Relaxed structures from a DFT study of a Si dangling bond (backed by two Si and one O) near the interface of HfO2/SiO2 on Si(001) (model 2)

They can include metastable forms and reference structures, such as a clean host or a free molecule. Learned potentials proposed many of the starting structures, and made any amorphous part.

A reaction's end (H5Hf33O130Si122, charge +1), relaxed in r2SCAN:
290
Lattice="10.8885 0 0 0 10.8885 0 -0.2638 -0.329 39.0348" pbc="T T T"
O 7.951 7.988 0.185
O 2.739 8.072 0.242
O 2.662 2.577 0.341
Si 9.021 9.18 0.535
Si 7.352 1.63 0.612
Si 1.651 6.893 0.565
Si 1.569 1.426 0.714
Si 8.969 3.443 0.694
Si 6.835 6.883 0.655
Si 3.844 9.194 0.712
Si 3.743 3.716 0.775
Si 10.776 8.024 1.708
Si 5.461 2.526 1.831
Si 10.765 2.538 1.934
Si 8.024 5.24 1.886
Si 2.615 5.316 2.046
Si 2.669 10.731 2.016
Si 8.091 10.763 2.021
Si 5.365 8.038 2.058
Si 9.459 6.642 3.175
Si 1.215 9.341 3.237
Si 4.088 1.209 3.289
Si 1.201 3.947 3.319
Si 6.69 3.921 3.3
Si 9.514 1.155 3.368
Si 4.018 6.636 3.38
Si 6.694 9.44 3.376
Si 2.658 2.58 4.61
Si 8.092 2.558 4.64
Si 2.598 8.014 4.639
Si 8.109 8.007 4.604
Si 5.361 5.257 4.705
Si 10.756 5.318 4.657
Si 10.839 10.682 4.703
Si 5.342 10.759 4.741
Si 1.322 1.2 6
Si 6.737 1.229 6.042
Si 3.982 3.918 6.045
Si 9.422 3.933 6.019
Si 6.743 6.65 5.998
Si 1.259 6.653 6.012
Si 9.443 9.344 6.032
Si 3.955 9.367 6.031
Si 10.823 2.562 7.343
Si 5.375 2.579 7.399
Si 2.621 5.301 7.38
Si 8.072 5.293 7.384
Si 5.348 7.995 7.355
Si 10.803 7.995 7.392
Si 2.631 10.736 7.404
Si 8.08 10.727 7.378
Si 4.016 1.203 8.734
Si 9.452 1.212 8.718
Si 1.27 3.931 8.73
Si 9.434 6.642 8.743
Si 6.712 9.349 8.72
Si 6.723 3.953 8.772
Si 3.989 6.652 8.754
Si 1.262 9.365 8.755
Si 2.664 2.584 10.067
Si 8.136 2.602 10.103
Si 5.347 5.301 10.13
Si 10.778 5.277 10.094
Si 2.636 8.026 10.13
Si 8.063 7.99 10.098
Si 5.365 10.711 10.074
Si 10.754 10.703 10.089
Si 1.263 1.202 11.34
Si 6.753 1.199 11.376
Si 1.236 6.636 11.449
Si 4.01 3.916 11.484
Si 9.467 3.965 11.54
Si 6.721 6.651 11.498
Si 9.389 9.348 11.49
Si 4.025 9.389 11.486
Si 2.615 -0.071 12.731
Si 5.438 2.513 12.769
Si 0.04 2.559 12.776
Si 2.598 5.288 12.799
Si 8.002 10.728 12.824
Si 8.043 5.301 12.922
Si 10.706 7.938 12.851
Si 5.405 8.048 12.869
Si 1.356 9.326 14.038
Si 3.969 1.271 14.111
Si 9.431 1.291 14.059
Si 4.005 6.632 14.114
Si 1.367 3.865 14.241
Si 6.714 3.834 14.253
Si 6.636 9.491 14.334
Si 9.334 6.683 14.376
Si 10.5 10.409 15.024
Si 4.953 4.91 15.348
Si 10.543 4.935 15.404
Si 2.829 8.153 15.427
Si 3.381 3.131 15.454
Si 8.341 2.697 15.59
Si 4.864 10.565 15.572
Si 8.231 8.436 15.697
O 9.423 3.865 15.93
O 3.86 9.314 15.935
O 9.526 9.476 15.905
O 0.472 5.335 16.727
O 2.04 7.503 16.675
H 5.26 5.264 16.763
O 5.043 0.429 17.009
O 8.042 1.885 16.957
O 3.78 2.726 17.017
O 7.584 8.347 17.197
H 0.507 0.778 17.528
Si 1.174 6.479 17.574
H 0.558 0.075 17.775
Si 4.637 1.706 17.948
O -0.021 7.324 18.24
Si 7.598 1.47 18.477
O 7.539 10.723 18.513
O 6.08 2.096 18.615
O 2.152 5.648 18.559
Si 7.577 9.113 18.648
O 3.871 7.48 19.098
O 3.581 1.51 19.181
O 8.918 8.66 19.423
O 4.206 10.002 19.43
O 6.328 8.518 19.513
O 8.652 2.038 19.561
Si 3.081 6.214 19.747
Si 10.333 7.898 19.652
Si 4.756 8.567 19.91
Si 3.635 0.347 20.282
O 4.21 5.209 20.266
O 0.592 8.772 20.302
O 10.46 3.83 20.578
O 9.935 6.604 20.605
Si 9.65 2.422 20.834
O 6.811 5.796 20.822
O 2.023 6.576 20.945
O 2.219 -0.112 20.963
O 10.734 1.172 21.014
Si 5.429 5.133 21.332
O 4.573 0.708 21.529
O 4.258 8.393 21.458
O 5.553 3.578 21.709
O 6.974 10.466 21.715
Hf 8.269 6.693 21.796
Hf 1.949 8.521 21.773
Si 1.012 0.558 21.947
Hf 0.262 5.247 21.867
O 8.765 2.471 22.198
O 9.12 8.641 22.229
Si 5.704 0.23 22.539
O 6.841 7.978 22.687
Si 7.73 9.378 22.67
O 0.664 10.028 22.708
O 5.087 5.792 22.829
O 9.24 5.438 22.892
O 1.68 1.583 22.951
O 0.575 7.378 23.003
O 0.025 3.685 23.059
O 2.047 5.04 23.153
O 6.121 1.499 23.467
O 2.93 8.216 23.567
Hf 5.424 3.503 23.651
Hf 4.934 7.73 23.671
O 5.418 10 23.713
Hf 9.144 3.341 23.951
O 8.202 10.11 24.035
Hf 1.645 3.202 24.147
Hf 10.364 8.893 24.081
O 3.695 2.771 24.327
O 7.218 3.996 24.286
Hf 1.96 6.58 24.508
O 8.946 7.751 25.009
Hf 6.721 0.372 25.238
O -0.101 2.425 25.23
O 3.823 6.543 25.2
O 8.288 1.865 25.282
O 6.158 7.5 25.322
O 0.642 5.234 25.356
O 0.108 10.277 25.445
O 0.657 7.843 25.647
O 5.224 4.335 25.871
O 9.107 4.485 25.939
O 5.848 1.925 26.142
Hf 9.968 6.348 26.142
O 2.076 3.371 26.162
Hf 9.826 0.841 26.303
Hf 3.925 2.669 26.443
Hf 7.185 3.586 26.41
Hf 7.476 8.542 26.521
O 5.743 10.009 26.461
O 8.241 10.461 26.537
Hf 5.168 6.245 26.776
Hf 0.246 3.719 27.045
O 3.314 0.874 27.196
Hf 1.241 9.462 27.193
O 3.111 8.705 27.298
O 6.858 5.219 27.541
O 8.947 7.527 27.517
O 9.737 2.339 27.695
O 0.058 0.058 27.907
O -0.142 5.567 27.879
O 6.218 7.743 27.891
Hf 4.529 10.048 28.155
O 7.245 2.776 28.309
O 3.868 3.362 28.347
O 3.816 6.087 28.25
O 1.128 2.689 28.529
O 0.755 8.059 28.517
O 6.471 10.049 29.11
Hf 2.836 1.702 29.159
O 2.36 10.218 29.179
Hf 9.927 7.118 29.319
Hf 2.73 7.595 29.251
O 4.645 0.811 29.376
Hf 10.482 1.376 29.458
Hf 7.174 4.469 29.536
O 8.61 0.709 29.615
Hf 6.615 1.246 29.568
O 8.888 5.418 29.748
O 4.414 8.555 29.685
Hf 4.108 4.643 30.012
O 5.903 5.966 30.004
Hf 6.362 8.058 29.955
O 8.508 8.36 30.119
O 5.674 3.143 30.275
O 1.425 1.227 30.522
O 2.694 5.94 30.514
O 2.908 3.15 30.828
O 10.489 10.404 30.792
O 10.466 2.837 31.047
O -0.161 6.435 31.02
O 1.865 8.196 31.054
Hf 1.62 10.165 31.184
Hf 8.511 10.269 31.235
O 7.851 3.797 31.386
O 7.035 1.083 31.504
Hf 9.699 4.709 31.582
O 6.743 9.205 31.689
Hf 1.362 2.692 32.031
O 3.372 10.405 32.046
O 4.931 4.675 32.15
Hf 1.564 6.512 32.248
Hf 6.161 2.831 32.33
O 0.811 4.568 32.489
O 5.431 7.363 32.536
O 1.104 0.7 32.916
O 4.745 1.562 32.939
Si 4.76 5.972 33.137
Si 6.176 8.697 33.13
O 8.856 10.317 33.209
Si 4.187 0.103 33.301
O 9.01 5.391 33.288
O 3.203 6.255 33.352
O 0.592 7.608 33.581
O 5.251 9.85 33.777
O 6.612 3.324 34.181
O 7.403 8.402 34.156
Si 1.653 0.892 34.426
O 1.584 2.592 34.377
O 5.629 5.76 34.475
O 3.137 0.313 34.564
Si 8.549 9.514 34.579
Si 9.255 5.15 34.853
O 10.195 3.81 35.001
Si 0.049 7.646 35.084
Si 6.424 4.546 35.194
O 9.913 8.897 35.222
Si 0.808 3.559 35.516
O 10.065 6.358 35.526
O 0.734 0.384 35.641
O 1.649 4.894 35.741
O 7.892 4.997 35.7
O 7.898 10.388 35.804
O 1.348 7.549 36.094
O 5.504 4.253 36.493
Si 1.943 6.167 36.717
O 0.739 2.661 36.862
O 3.56 6.185 36.912
Si 0.22 1.127 36.993
O 9.508 1.092 37.099
Si 8.341 -0.023 37.275
Si 4.692 5.186 37.523
O 7.108 0.668 38.102
O 1.163 5.877 38.132
O 8.986 9.648 38.16
O 0.842 0.449 38.319
H 9.085 3.51 38.347
O 5.757 6.062 38.373
O 3.934 4.121 38.454
H 4.211 9.461 38.542

A reaction's end (H5Hf33O130Si122, charge +1), relaxed in HSE06:
290
Lattice="10.8885 0 0 0 10.8885 0 -0.2638 -0.329 39.0348" pbc="T T T"
O 7.958 7.978 0.221
O 2.733 8.074 0.292
O 2.672 2.578 0.379
Si 7.36 1.626 0.649
Si 1.649 6.895 0.608
Si 9.022 9.173 0.565
Si 1.579 1.425 0.735
Si 8.971 3.436 0.737
Si 6.837 6.878 0.678
Si 3.843 9.192 0.746
Si 3.752 3.714 0.809
Si 10.774 8.023 1.744
Si 5.468 2.521 1.861
Si 8.023 5.238 1.914
Si 10.773 2.529 1.961
Si 2.671 10.73 2.043
Si 8.094 10.756 2.05
Si 2.618 5.312 2.076
Si 5.368 8.032 2.082
Si 9.459 6.637 3.201
Si 4.093 1.205 3.313
Si 1.205 3.941 3.343
Si 6.694 3.917 3.325
Si 1.217 9.341 3.262
Si 9.521 1.147 3.39
Si 4.023 6.631 3.405
Si 6.696 9.433 3.4
Si 2.663 2.575 4.63
Si 8.111 8.001 4.625
Si 8.098 2.553 4.655
Si 5.364 5.251 4.727
Si 10.758 5.312 4.676
Si 2.601 8.011 4.656
Si 10.843 10.678 4.727
Si 5.345 10.753 4.761
Si 1.325 1.197 6.015
Si 9.425 3.927 6.034
Si 1.263 6.648 6.025
Si 6.746 6.644 6.015
Si 9.447 9.337 6.049
Si 3.957 9.362 6.045
Si 6.742 1.223 6.054
Si 3.986 3.911 6.063
Si 5.381 2.571 7.41
Si 10.827 2.561 7.356
Si 2.623 5.296 7.389
Si 8.076 5.286 7.396
Si 5.349 7.989 7.365
Si 10.808 7.986 7.405
Si 2.633 10.73 7.412
Si 8.084 10.723 7.388
Si 4.018 1.195 8.737
Si 9.456 1.209 8.724
Si 1.272 3.931 8.742
Si 6.716 9.342 8.723
Si 6.73 3.944 8.78
Si 3.99 6.645 8.759
Si 9.441 6.631 8.754
Si 1.266 9.359 8.761
Si 2.667 2.579 10.063
Si 8.142 2.595 10.11
Si 5.349 5.293 10.128
Si 10.783 5.272 10.114
Si 2.635 8.016 10.132
Si 8.069 7.984 10.096
Si 5.371 10.708 10.069
Si 10.755 10.696 10.088
Si 1.262 1.201 11.332
Si 6.756 1.188 11.371
Si 4.007 3.911 11.477
Si 1.231 6.648 11.467
Si 6.731 6.639 11.486
Si 4.039 9.369 11.473
Si 9.378 9.357 11.484
Si 9.476 3.946 11.555
Si 2.636 -0.068 12.698
Si 5.44 2.506 12.749
Si 0.051 2.536 12.796
Si 2.598 5.28 12.791
Si 8.002 10.732 12.819
Si 8.045 5.292 12.915
Si 10.669 7.948 12.859
Si 5.423 8.034 12.856
Si 1.424 9.24 13.918
Si 9.443 1.23 14.048
Si 3.985 1.256 14.091
Si 4.042 6.593 14.087
Si 6.723 3.814 14.231
Si 1.378 3.858 14.239
Si 6.648 9.477 14.314
Si 9.324 6.671 14.376
H 0.913 10.155 15.157
Si 4.971 4.877 15.329
Si 3.39 3.113 15.428
Si 10.542 4.924 15.392
Si 2.867 8.114 15.376
Si 8.358 2.676 15.54
Si 4.872 10.54 15.545
Si 10.384 10.745 15.644
Si 8.236 8.427 15.688
O 9.421 3.854 15.899
O 3.858 9.298 15.897
O 9.525 9.427 15.96
O 2.021 7.493 16.603
H 5.275 5.245 16.739
O 0.451 5.335 16.719
H 0.093 0.415 16.879
O 8.082 1.849 16.915
O 5.047 0.404 16.978
O 3.787 2.7 16.987
O 7.545 8.325 17.171
Si 1.18 6.48 17.538
Si 4.651 1.685 17.912
O 0.008 7.337 18.223
Si 7.619 1.454 18.437
O 2.166 5.649 18.51
O 7.568 10.707 18.477
O 6.102 2.078 18.556
Si 7.568 9.096 18.617
O 3.889 7.451 19.058
O 3.606 1.499 19.153
O 8.901 8.619 19.393
O 4.162 9.979 19.386
O 8.661 2.024 19.529
O 6.313 8.537 19.492
Si 10.333 7.89 19.627
Si 3.082 6.202 19.712
Si 4.738 8.558 19.873
Si 3.628 0.33 20.247
O 4.197 5.193 20.25
O 0.569 8.772 20.296
O 10.461 3.811 20.559
O 9.934 6.596 20.577
Si 9.65 2.408 20.812
O 6.793 5.788 20.799
O 2.212 -0.11 20.937
O 2.016 6.57 20.898
O 10.731 1.161 20.998
Si 5.417 5.12 21.311
O 4.228 8.386 21.412
O 4.576 0.67 21.488
O 5.548 3.569 21.69
Hf 1.945 8.507 21.742
O 6.975 10.454 21.723
Hf 0.248 5.233 21.845
Hf 8.259 6.688 21.753
Si 1.011 0.549 21.927
O 8.764 2.458 22.17
O 9.095 8.636 22.237
Si 5.687 0.204 22.524
O 6.82 7.951 22.661
Si 7.696 9.352 22.681
O 0.671 10.02 22.691
O 9.227 5.43 22.842
O 5.077 5.77 22.81
O 1.671 1.576 22.932
O 0.008 3.68 23.048
O 0.573 7.365 22.979
O 2.022 5.028 23.133
O 6.08 1.476 23.454
O 2.923 8.183 23.53
Hf 5.416 3.503 23.631
Hf 4.924 7.717 23.659
O 5.39 9.969 23.681
Hf 9.129 3.323 23.93
Hf 1.624 3.189 24.131
Hf 10.37 8.87 24.056
O 8.132 10.058 24.066
O 3.682 2.8 24.321
O 7.209 3.978 24.27
Hf 1.957 6.566 24.485
O 8.95 7.728 24.984
Hf 6.702 0.383 25.233
O -0.118 2.412 25.213
O 3.816 6.55 25.193
O 8.279 1.855 25.268
O 6.146 7.506 25.304
O 0.644 5.221 25.353
O 0.076 10.249 25.437
O 0.65 7.823 25.614
O 5.225 4.365 25.857
O 9.097 4.476 25.909
O 5.833 1.96 26.106
O 2.055 3.344 26.147
Hf 9.97 6.336 26.13
Hf 9.819 0.831 26.299
Hf 3.929 2.734 26.426
Hf 7.179 3.595 26.398
Hf 7.502 8.55 26.465
O 5.728 10.035 26.453
O 8.228 10.474 26.536
Hf 5.168 6.278 26.779
Hf 0.231 3.704 27.031
O 3.103 8.779 27.239
Hf 1.208 9.422 27.189
O 3.353 0.965 27.267
O 6.844 5.22 27.536
O 8.967 7.542 27.488
O 9.741 2.322 27.688
O 0.07 0.056 27.894
O -0.188 5.535 27.864
O 6.27 7.759 27.852
Hf 4.498 10.11 28.142
O 7.227 2.783 28.3
O 3.882 3.487 28.331
O 3.829 6.188 28.269
O 1.121 2.711 28.534
O 0.746 7.99 28.481
O 6.469 10.105 29.084
Hf 2.901 1.88 29.182
O 2.316 10.025 29.204
Hf 9.923 7.102 29.309
Hf 2.721 7.709 29.289
O 4.613 0.823 29.438
Hf 10.515 1.372 29.459
Hf 7.171 4.477 29.528
Hf 6.608 1.26 29.582
O 8.617 0.756 29.657
O 4.461 8.604 29.652
O 8.878 5.423 29.762
Hf 6.407 8.118 29.89
Hf 4.134 4.773 30.024
O 5.939 6.017 29.998
O 8.546 8.41 30.086
O 5.657 3.187 30.271
O 1.508 1.241 30.498
O 2.722 6.036 30.542
O 2.902 3.264 30.816
O 10.503 10.477 30.815
O 10.499 2.835 31.046
O -0.164 6.418 31.015
O 1.808 8.217 31.103
Hf 1.632 10.186 31.201
Hf 8.525 10.304 31.261
O 7.85 3.785 31.372
O 7.009 1.094 31.519
Hf 9.698 4.698 31.586
O 6.782 9.172 31.688
Hf 1.385 2.717 32.029
O 4.954 4.744 32.147
O 3.372 10.38 32.085
Hf 6.142 2.864 32.326
Hf 1.548 6.518 32.269
O 0.8 4.569 32.496
O 5.366 7.426 32.634
O 1.14 0.748 32.926
O 4.68 1.617 32.883
Si 6.18 8.737 33.142
Si 4.741 6.004 33.178
O 8.857 10.333 33.234
Si 4.192 0.146 33.295
O 9.011 5.354 33.3
O 3.176 6.224 33.381
O 0.575 7.585 33.616
O 5.315 9.952 33.759
O 6.561 3.317 34.192
O 7.396 8.432 34.176
Si 1.679 0.928 34.442
O 1.595 2.62 34.405
O 5.61 5.755 34.506
O 3.165 0.356 34.576
Si 8.547 9.528 34.603
Si 9.244 5.135 34.868
O 10.196 3.81 35.033
Si 0.028 7.635 35.113
Si 6.4 4.535 35.211
O 9.907 8.897 35.237
Si 0.807 3.564 35.548
O 10.027 6.357 35.544
O 0.763 0.399 35.65
O 7.878 4.965 35.702
O 1.634 4.899 35.789
O 7.908 10.394 35.836
O 1.321 7.541 36.13
O 5.491 4.255 36.52
Si 1.928 6.171 36.761
O 0.74 2.659 36.886
Si 0.241 1.122 37.01
O 3.545 6.182 36.958
O 9.532 1.071 37.125
Si 8.353 -0.026 37.307
Si 4.688 5.188 37.554
O 7.129 0.674 38.138
O 1.153 5.888 38.176
O 8.986 9.641 38.194
O 0.868 0.453 38.336
H 9.081 3.497 38.389
O 5.758 6.064 38.397
O 3.952 4.123 38.498
H 4.205 9.453 38.571

A reaction's end (H5Hf33O130Si122, charge +1), relaxed in HSE06:
290
Lattice="10.8885 0 0 0 10.8885 0 -0.2638 -0.329 39.0348" pbc="T T T"
O 7.959 7.975 0.22
O 2.733 8.071 0.29
O 2.673 2.574 0.379
Si 7.361 1.623 0.649
Si 1.65 6.892 0.607
Si 9.023 9.169 0.565
Si 1.581 1.422 0.736
Si 8.972 3.433 0.735
Si 6.839 6.876 0.678
Si 3.844 9.188 0.744
Si 3.753 3.71 0.809
Si 10.775 8.019 1.743
Si 5.469 2.517 1.861
Si 8.025 5.234 1.913
Si 10.774 2.527 1.96
Si 2.672 10.726 2.043
Si 8.095 10.753 2.049
Si 2.619 5.309 2.076
Si 5.369 8.03 2.08
Si 9.461 6.633 3.2
Si 4.095 1.201 3.312
Si 1.206 3.937 3.342
Si 6.695 3.913 3.324
Si 1.218 9.336 3.261
Si 9.522 1.145 3.388
Si 4.024 6.628 3.404
Si 6.697 9.43 3.398
Si 2.664 2.572 4.627
Si 8.112 7.998 4.622
Si 8.1 2.55 4.654
Si 5.365 5.248 4.724
Si 10.759 5.308 4.674
Si 2.603 8.007 4.655
Si 10.844 10.674 4.724
Si 5.346 10.75 4.76
Si 1.328 1.191 6.011
Si 9.427 3.923 6.032
Si 1.263 6.644 6.024
Si 6.747 6.641 6.011
Si 9.446 9.334 6.045
Si 3.959 9.358 6.045
Si 6.743 1.22 6.053
Si 3.986 3.908 6.059
Si 10.829 2.553 7.35
Si 5.381 2.569 7.407
Si 2.624 5.292 7.387
Si 8.076 5.283 7.392
Si 5.352 7.985 7.363
Si 10.807 7.986 7.4
Si 2.635 10.727 7.412
Si 8.084 10.718 7.385
Si 4.021 1.193 8.737
Si 9.457 1.203 8.719
Si 1.276 3.92 8.734
Si 9.439 6.632 8.747
Si 6.716 9.339 8.723
Si 6.729 3.942 8.776
Si 3.993 6.642 8.757
Si 1.266 9.355 8.759
Si 2.67 2.574 10.066
Si 8.143 2.591 10.101
Si 5.35 5.289 10.127
Si 10.783 5.265 10.091
Si 2.639 8.015 10.128
Si 8.068 7.981 10.097
Si 5.369 10.701 10.07
Si 10.756 10.693 10.086
Si 1.266 1.192 11.332
Si 6.758 1.187 11.365
Si 1.24 6.624 11.44
Si 4.016 3.905 11.482
Si 9.473 3.954 11.535
Si 6.724 6.639 11.49
Si 9.393 9.341 11.485
Si 4.029 9.377 11.479
Si 2.618 -0.084 12.715
Si 0.047 2.549 12.768
Si 5.447 2.501 12.756
Si 2.602 5.277 12.788
Si 10.712 7.927 12.835
Si 8.004 10.722 12.812
Si 8.047 5.29 12.908
Si 5.409 8.034 12.856
Si 9.43 1.284 14.041
Si 1.363 9.309 14.016
Si 3.976 1.257 14.087
Si 4.008 6.62 14.099
Si 6.724 3.822 14.236
Si 1.376 3.854 14.229
Si 6.639 9.476 14.313
Si 9.337 6.672 14.353
Si 10.501 10.393 14.997
Si 4.957 4.892 15.321
Si 3.39 3.114 15.426
Si 10.548 4.929 15.383
Si 2.832 8.142 15.41
Si 4.869 10.55 15.545
Si 8.352 2.692 15.576
Si 8.236 8.423 15.673
O 9.431 3.861 15.907
O 3.861 9.306 15.905
O 9.532 9.46 15.871
H 5.265 5.246 16.734
O 0.471 5.342 16.703
O 2.041 7.5 16.659
O 8.066 1.883 16.945
O 5.054 0.413 16.978
O 3.79 2.705 16.987
H 0.376 0.789 17.172
O 7.596 8.342 17.174
H 0.727 0.137 17.304
Si 1.178 6.475 17.556
Si 4.648 1.687 17.916
O -0.012 7.319 18.23
Si 7.612 1.46 18.458
O 2.151 5.636 18.536
O 7.566 10.713 18.492
O 6.091 2.075 18.582
Si 7.579 9.105 18.625
O 3.594 1.489 19.149
O 3.89 7.437 19.065
O 8.903 8.624 19.414
O 4.156 9.969 19.383
O 8.658 2.026 19.548
O 6.313 8.534 19.477
Si 10.331 7.885 19.637
Si 3.082 6.192 19.725
Si 4.739 8.551 19.87
Si 3.629 0.323 20.246
O 4.198 5.183 20.26
O 0.579 8.763 20.293
O 10.462 3.81 20.569
O 9.936 6.593 20.59
Si 9.653 2.407 20.825
O 6.796 5.786 20.806
O 2.215 -0.114 20.943
O 2.022 6.565 20.914
O 10.736 1.161 21.006
Si 5.421 5.116 21.319
O 4.235 8.383 21.413
O 4.584 0.664 21.482
O 5.554 3.565 21.698
Hf 1.95 8.504 21.748
O 6.979 10.448 21.725
Hf 8.262 6.682 21.766
Si 1.014 0.545 21.934
Hf 0.253 5.231 21.855
O 8.768 2.454 22.184
O 9.1 8.63 22.246
Si 5.69 0.198 22.524
O 6.824 7.948 22.667
Si 7.701 9.348 22.686
O 0.673 10.015 22.695
O 5.081 5.767 22.817
O 1.676 1.57 22.941
O 9.232 5.426 22.856
O 0.577 7.362 22.986
O 0.014 3.675 23.055
O 2.027 5.024 23.142
O 6.083 1.47 23.455
O 2.928 8.18 23.534
Hf 5.421 3.496 23.638
Hf 4.929 7.714 23.664
O 5.391 9.965 23.682
Hf 9.135 3.324 23.941
Hf 1.629 3.185 24.138
Hf 10.374 8.867 24.063
O 8.135 10.057 24.07
O 3.686 2.796 24.327
O 7.213 3.976 24.277
Hf 1.961 6.563 24.492
O 8.954 7.727 24.992
Hf 6.706 0.38 25.235
O -0.114 2.411 25.221
O 3.82 6.549 25.2
O 8.283 1.853 25.276
O 6.15 7.503 25.31
O 0.647 5.22 25.36
O 0.08 10.248 25.443
O 0.654 7.821 25.62
O 5.227 4.362 25.863
O 9.101 4.475 25.917
O 5.836 1.958 26.106
Hf 9.974 6.334 26.137
O 2.06 3.344 26.154
Hf 9.822 0.829 26.305
Hf 3.932 2.731 26.432
Hf 7.182 3.592 26.404
Hf 7.505 8.548 26.472
O 5.731 10.033 26.457
O 8.231 10.472 26.541
Hf 5.171 6.275 26.785
Hf 0.234 3.702 27.038
O 3.106 8.774 27.245
Hf 1.213 9.421 27.196
O 3.357 0.961 27.271
O 6.847 5.217 27.542
O 8.969 7.54 27.495
O 9.744 2.32 27.694
O 0.073 0.054 27.9
O -0.184 5.533 27.871
O 6.271 7.757 27.858
Hf 4.502 10.105 28.147
O 7.229 2.779 28.305
O 3.885 3.482 28.337
O 3.832 6.184 28.274
O 1.124 2.708 28.54
O 0.749 7.989 28.487
O 6.473 10.101 29.089
Hf 2.904 1.874 29.188
O 2.319 10.024 29.208
Hf 9.926 7.1 29.315
Hf 2.725 7.704 29.293
O 4.617 0.819 29.442
Hf 10.518 1.37 29.465
Hf 7.174 4.473 29.534
Hf 6.612 1.256 29.587
O 8.62 0.752 29.661
O 4.464 8.6 29.658
O 8.881 5.42 29.767
Hf 6.409 8.114 29.898
Hf 4.137 4.767 30.03
O 5.942 6.012 30.003
O 8.548 8.406 30.093
O 5.66 3.182 30.277
O 1.51 1.237 30.503
O 2.724 6.031 30.547
O 2.906 3.258 30.822
O 10.506 10.473 30.819
O -0.161 6.414 31.021
O 10.502 2.832 31.052
O 1.812 8.214 31.107
Hf 1.634 10.183 31.205
Hf 8.528 10.3 31.264
O 7.853 3.781 31.376
O 7.012 1.09 31.523
Hf 9.701 4.695 31.591
O 6.782 9.172 31.692
Hf 1.388 2.713 32.035
O 3.374 10.377 32.089
O 4.956 4.739 32.152
Hf 6.146 2.859 32.33
Hf 1.552 6.515 32.274
O 0.803 4.566 32.501
O 5.372 7.42 32.634
O 1.142 0.743 32.93
O 4.685 1.612 32.889
Si 6.182 8.733 33.146
Si 4.745 6 33.181
O 8.861 10.329 33.237
Si 4.195 0.141 33.3
O 9.013 5.352 33.305
O 3.18 6.223 33.385
O 0.578 7.582 33.619
O 5.315 9.945 33.764
O 6.567 3.314 34.195
O 7.399 8.427 34.179
Si 1.681 0.923 34.445
O 1.597 2.616 34.407
O 5.615 5.753 34.508
O 3.166 0.351 34.58
Si 8.55 9.524 34.606
Si 9.247 5.132 34.872
O 10.198 3.806 35.035
Si 0.031 7.632 35.116
Si 6.403 4.532 35.215
O 9.909 8.894 35.241
O 10.031 6.353 35.547
Si 0.809 3.56 35.55
O 0.763 0.395 35.653
O 7.881 4.962 35.707
O 1.637 4.896 35.79
O 7.909 10.391 35.837
O 1.324 7.537 36.131
O 5.493 4.251 36.521
Si 1.931 6.167 36.762
O 0.743 2.656 36.888
Si 0.242 1.119 37.012
O 3.547 6.178 36.958
O 9.533 1.069 37.126
Si 8.355 -0.029 37.308
Si 4.69 5.184 37.555
O 7.129 0.67 38.138
O 1.155 5.883 38.176
O 8.987 9.638 38.195
O 0.869 0.448 38.337
H 9.081 3.494 38.387
O 5.761 6.06 38.397
O 3.953 4.119 38.498
H 4.204 9.45 38.569
